Relaxed structures from a DFT study of EtCp adsorbed on Co(0001)

They can include metastable forms and reference structures, such as a clean host or a free molecule. Learned potentials proposed many of the starting structures, and made any amorphous part.

A slab (C7Co64H9, net moment 102.6 μB), relaxed in rev-vdW-DF2 with the first 32 atoms held:
80
Lattice="9.913 0 0 -4.9565 8.5849 0 0 0 25" pbc="T T F"
Co 0 1.431 6
Co 2.478 1.431 6
Co 4.957 1.431 6
Co 7.435 1.431 6
Co -1.239 3.577 6
Co 1.239 3.577 6
Co 3.717 3.577 6
Co 6.196 3.577 6
Co -2.478 5.723 6
Co 0 5.723 6
Co 2.478 5.723 6
Co 4.957 5.723 6
Co -3.717 7.87 6
Co -1.239 7.87 6
Co 1.239 7.87 6
Co 3.717 7.87 6
Co 1.239 0.715 8.001
Co 3.717 0.715 8.001
Co 6.196 0.715 8.001
Co 8.674 0.715 8.001
Co 0 2.862 8.001
Co 2.478 2.862 8.001
Co 4.957 2.862 8.001
Co 7.435 2.862 8.001
Co -1.239 5.008 8.001
Co 1.239 5.008 8.001
Co 3.717 5.008 8.001
Co 6.196 5.008 8.001
Co -2.478 7.154 8.001
Co 0 7.154 8.001
Co 2.478 7.154 8.001
Co 4.957 7.154 8.001
Co -0.006 1.414 10.047
Co 2.479 1.428 10.043
Co 4.96 1.427 10.046
Co 7.442 1.418 10.044
Co -1.236 3.569 10.028
Co 1.245 3.575 10.032
Co 3.72 3.577 10.042
Co 6.196 3.575 10.03
Co -2.469 5.718 10.023
Co 0.005 5.72 10.026
Co 2.486 5.736 10.043
Co 4.959 5.736 10.04
Co -3.724 7.86 10.036
Co -1.236 7.87 10.028
Co 1.25 7.869 10.033
Co 3.723 7.869 10.07
Co 1.256 0.698 11.977
Co 3.719 0.71 11.979
Co 6.182 0.707 11.991
Co 0.015 2.866 11.958
Co 2.479 2.859 11.98
Co 4.956 2.86 11.974
Co 7.431 2.88 11.962
Co -1.229 5.003 11.962
Co 1.238 4.999 11.963
Co 3.729 5.003 11.971
Co 6.213 5.002 11.954
Co -2.453 7.136 11.957
Co -0.021 7.139 11.955
Co 2.449 7.138 12.037
Co 8.672 0.756 12.054
Co 4.997 7.138 12.075
C 2.617 8.382 13.925
C 8.843 0.526 14.043
C 4.329 6.768 14.025
C 2.87 6.949 14.005
C 4.942 8.077 13.992
H 7.511 3.091 14.203
H 6.628 0.234 14.269
H -3.978 8.274 14.408
H 4.805 5.891 14.467
H 2.184 6.254 14.493
H -0.01 2.303 14.634
C -0.882 1.712 14.973
C 7.827 2.624 15.159
H 6.956 2.088 15.566
H -1.843 3.45 15.843
H -0.599 1.301 15.963

A slab (C7Co64H9, net moment 103.1 μB), relaxed in rev-vdW-DF2 with the first 32 atoms held:
80
Lattice="9.913 0 0 -4.9565 8.5849 0 0 0 25" pbc="T T F"
Co 0 1.431 6
Co 2.478 1.431 6
Co 4.957 1.431 6
Co 7.435 1.431 6
Co -1.239 3.577 6
Co 1.239 3.577 6
Co 3.717 3.577 6
Co 6.196 3.577 6
Co -2.478 5.723 6
Co 0 5.723 6
Co 2.478 5.723 6
Co 4.957 5.723 6
Co -3.717 7.87 6
Co -1.239 7.87 6
Co 1.239 7.87 6
Co 3.717 7.87 6
Co 1.239 0.715 8.001
Co 3.717 0.715 8.001
Co 6.196 0.715 8.001
Co 8.674 0.715 8.001
Co 0 2.862 8.001
Co 2.478 2.862 8.001
Co 4.957 2.862 8.001
Co 7.435 2.862 8.001
Co -1.239 5.008 8.001
Co 1.239 5.008 8.001
Co 3.717 5.008 8.001
Co 6.196 5.008 8.001
Co -2.478 7.154 8.001
Co 0 7.154 8.001
Co 2.478 7.154 8.001
Co 4.957 7.154 8.001
Co 0.007 1.428 10.038
Co 2.487 1.425 10.039
Co 4.968 1.433 10.027
Co -1.248 3.565 10.039
Co 1.243 3.578 10.03
Co 3.734 3.571 10.041
Co -2.474 5.721 10.036
Co 0.009 5.719 10.024
Co 2.486 5.723 10.036
Co 4.967 5.722 10.04
Co -3.711 7.867 10.035
Co -1.235 7.87 10.036
Co 1.249 7.88 10.037
Co 3.726 7.869 10.038
Co 7.426 1.435 10.069
Co 6.193 3.559 10.063
Co 1.247 0.709 11.975
Co 3.716 0.704 11.989
Co 6.19 0.684 12.036
Co 8.685 0.719 11.978
Co 0.026 2.868 11.963
Co 2.464 2.865 11.959
Co 4.929 2.864 12.038
Co -1.21 5.024 11.957
Co 1.249 5.008 11.977
Co 3.719 5.018 11.964
Co 6.217 5.011 11.982
Co 0.005 7.131 11.956
Co 2.489 7.145 11.967
Co -2.474 7.155 11.972
Co 4.97 7.157 11.977
Co 7.483 2.898 12.08
C 5.222 1.485 13.913
C 6.59 0.982 13.998
C 7.479 2.153 14.031
C 5.236 2.949 14.022
C 6.657 3.341 14.007
H 4.365 0.902 14.274
H 6.988 4.301 14.414
H 6.843 0.041 14.491
H 8.479 2.119 14.468
H 3.21 3.307 14.64
H 4.216 4.759 14.588
C 4.222 3.688 14.866
C 4.511 3.545 16.368
H 5.501 3.952 16.622
H 4.492 2.488 16.674
H 3.759 4.085 16.96

A slab (C7Co64H9, net moment 102.7 μB), relaxed in rev-vdW-DF2 with the first 32 atoms held:
80
Lattice="9.913 0 0 -4.9565 8.5849 0 0 0 25" pbc="T T F"
Co 0 1.431 6
Co 2.478 1.431 6
Co 4.957 1.431 6
Co 7.435 1.431 6
Co -1.239 3.577 6
Co 1.239 3.577 6
Co 3.717 3.577 6
Co 6.196 3.577 6
Co -2.478 5.723 6
Co 0 5.723 6
Co 2.478 5.723 6
Co 4.957 5.723 6
Co -3.717 7.87 6
Co -1.239 7.87 6
Co 1.239 7.87 6
Co 3.717 7.87 6
Co 1.239 0.715 8.001
Co 3.717 0.715 8.001
Co 6.196 0.715 8.001
Co 8.674 0.715 8.001
Co 0 2.862 8.001
Co 2.478 2.862 8.001
Co 4.957 2.862 8.001
Co 7.435 2.862 8.001
Co -1.239 5.008 8.001
Co 1.239 5.008 8.001
Co 3.717 5.008 8.001
Co 6.196 5.008 8.001
Co -2.478 7.154 8.001
Co 0 7.154 8.001
Co 2.478 7.154 8.001
Co 4.957 7.154 8.001
Co 0.004 1.427 10.023
Co 2.489 1.44 10.036
Co 4.962 1.445 10.046
Co 7.444 1.424 10.028
Co -1.238 3.577 10.028
Co 1.249 3.576 10.029
Co 6.188 3.567 10.042
Co -2.474 5.719 10.039
Co 0.007 5.72 10.048
Co 2.487 5.708 10.046
Co 4.952 5.709 10.046
Co -3.711 7.867 10.03
Co -1.232 7.871 10.042
Co 1.241 7.867 10.032
Co 3.723 7.86 10.031
Co 3.726 3.576 10.071
Co 1.24 0.711 11.953
Co 3.731 0.714 11.974
Co 6.216 0.705 11.964
Co 8.679 0.708 11.965
Co -0.029 2.844 11.95
Co 2.439 2.845 12.021
Co 7.455 2.844 11.963
Co -1.237 5.002 11.978
Co 1.228 4.995 11.998
Co 6.216 4.992 11.971
Co -2.468 7.153 11.968
Co 0.008 7.152 11.98
Co 2.474 7.168 11.962
Co 4.97 7.159 11.965
Co 4.993 2.848 12.093
Co 3.725 5.049 12.053
C 2.544 4.023 13.873
C 4.274 2.433 14.038
C 2.813 2.594 13.985
C 4.871 3.747 14.036
C 3.806 4.77 14.04
H 1.601 4.458 14.236
H 5.306 7.291 14.179
H 4.754 1.555 14.474
H 2.127 1.893 14.466
H 5.861 3.944 14.455
H 2.97 6.598 14.785
C 3.816 5.927 15.022
C 5.102 6.735 15.118
H 5.982 6.104 15.317
H 5.031 7.485 15.92
H 3.597 5.495 16.02

A slab (C7Co64H9, net moment 103.1 μB), relaxed in rev-vdW-DF2 with the first 32 atoms held:
80
Lattice="9.913 0 0 -4.9565 8.5849 0 0 0 25" pbc="T T F"
Co 0 1.431 6
Co 2.478 1.431 6
Co 4.957 1.431 6
Co 7.435 1.431 6
Co -1.239 3.577 6
Co 1.239 3.577 6
Co 3.717 3.577 6
Co 6.196 3.577 6
Co -2.478 5.723 6
Co 0 5.723 6
Co 2.478 5.723 6
Co 4.957 5.723 6
Co -3.717 7.87 6
Co -1.239 7.87 6
Co 1.239 7.87 6
Co 3.717 7.87 6
Co 1.239 0.715 8.001
Co 3.717 0.715 8.001
Co 6.196 0.715 8.001
Co 8.674 0.715 8.001
Co 0 2.862 8.001
Co 2.478 2.862 8.001
Co 4.957 2.862 8.001
Co 7.435 2.862 8.001
Co -1.239 5.008 8.001
Co 1.239 5.008 8.001
Co 3.717 5.008 8.001
Co 6.196 5.008 8.001
Co -2.478 7.154 8.001
Co 0 7.154 8.001
Co 2.478 7.154 8.001
Co 4.957 7.154 8.001
Co 0.009 1.432 10.04
Co 2.484 1.428 10.034
Co 4.961 1.433 10.033
Co 7.444 1.436 10.031
Co 1.244 3.572 10.04
Co 3.725 3.573 10.039
Co 6.207 3.582 10.027
Co -0.01 5.709 10.043
Co 2.486 5.725 10.027
Co 4.978 5.717 10.043
Co -3.71 7.869 10.036
Co -1.232 7.868 10.032
Co 1.247 7.863 10.026
Co 3.727 7.867 10.037
Co -1.248 3.576 10.062
Co -2.471 5.703 10.074
Co 1.25 0.721 11.976
Co 3.721 0.719 11.967
Co 6.196 0.691 11.952
Co 8.684 0.703 11.965
Co 7.423 2.818 12.013
Co 0.016 2.877 11.992
Co 2.488 2.857 11.973
Co 4.952 2.856 11.989
Co 1.278 5.018 11.959
Co 3.711 5.016 11.963
Co 6.185 5.009 12.05
Co -2.472 7.162 11.966
Co 0.021 7.166 11.956
Co 2.491 7.155 11.98
Co 4.959 7.161 11.97
Co -1.18 5.032 12.105
C 6.457 3.671 13.913
C 7.744 2.984 13.981
C -1.131 4.02 14.017
C 6.697 5.107 14.016
C -1.758 5.322 14.095
H 5.527 3.204 14.26
H -0.131 3.828 14.417
H 7.87 2.01 14.46
H 5.995 5.779 14.517
H -0.106 6.593 14.633
H -1.666 7.42 14.577
C -1.176 6.476 14.879
C -1.344 6.268 16.392
H -0.827 5.355 16.723
H -2.406 6.173 16.663
H -0.927 7.12 16.948

A slab (C7Co64H9, net moment 103.1 μB), relaxed in rev-vdW-DF2 with the first 32 atoms held:
80
Lattice="9.913 0 0 -4.9565 8.5849 0 0 0 25" pbc="T T F"
Co 0 1.431 6
Co 2.478 1.431 6
Co 4.957 1.431 6
Co 7.435 1.431 6
Co -1.239 3.577 6
Co 1.239 3.577 6
Co 3.717 3.577 6
Co 6.196 3.577 6
Co -2.478 5.723 6
Co 0 5.723 6
Co 2.478 5.723 6
Co 4.957 5.723 6
Co -3.717 7.87 6
Co -1.239 7.87 6
Co 1.239 7.87 6
Co 3.717 7.87 6
Co 1.239 0.715 8.001
Co 3.717 0.715 8.001
Co 6.196 0.715 8.001
Co 8.674 0.715 8.001
Co 0 2.862 8.001
Co 2.478 2.862 8.001
Co 4.957 2.862 8.001
Co 7.435 2.862 8.001
Co -1.239 5.008 8.001
Co 1.239 5.008 8.001
Co 3.717 5.008 8.001
Co 6.196 5.008 8.001
Co -2.478 7.154 8.001
Co 0 7.154 8.001
Co 2.478 7.154 8.001
Co 4.957 7.154 8.001
Co 0.014 1.417 10.038
Co 2.481 1.42 10.025
Co 4.956 1.418 10.03
Co 7.441 1.423 10.036
Co -1.236 3.573 10.026
Co 1.249 3.572 10.04
Co 3.717 3.572 10.033
Co 6.206 3.573 10.021
Co -2.471 5.744 10.049
Co 0.007 5.719 10.04
Co 2.484 5.72 10.034
Co 4.963 5.719 10.036
Co 1.243 7.862 10.039
Co 3.723 7.863 10.036
Co -3.696 7.873 10.077
Co -1.247 7.874 10.069
Co 4.979 2.87 11.945
Co 1.226 0.733 12.033
Co 3.747 0.739 12.013
Co 6.21 0.712 11.965
Co 8.669 0.71 11.968
Co 7.442 2.848 11.971
Co -0.012 2.868 11.96
Co 2.485 2.869 11.994
Co -1.226 4.979 11.961
Co 1.25 5.003 11.975
Co 3.716 5.003 11.967
Co 6.198 4.981 11.956
Co -0.001 7.137 11.983
Co 2.479 7.142 11.976
Co 4.953 7.142 11.972
Co -2.481 7.094 12.141
C 2.548 1.204 13.879
C 1.372 0.344 14.003
C 3.74 0.365 13.982
C -3.117 7.537 14.149
C -1.678 7.559 14.081
H 2.539 2.251 14.216
H 6.694 4.638 14.252
H 0.462 0.682 14.507
H 4.664 0.706 14.455
H 4.957 6.481 14.539
H -1.046 6.768 14.492
C 5.97 6.573 14.976
C 6.561 5.19 15.204
H -2.366 5.239 15.69
H 5.897 4.585 15.838
H 5.823 7.064 15.958
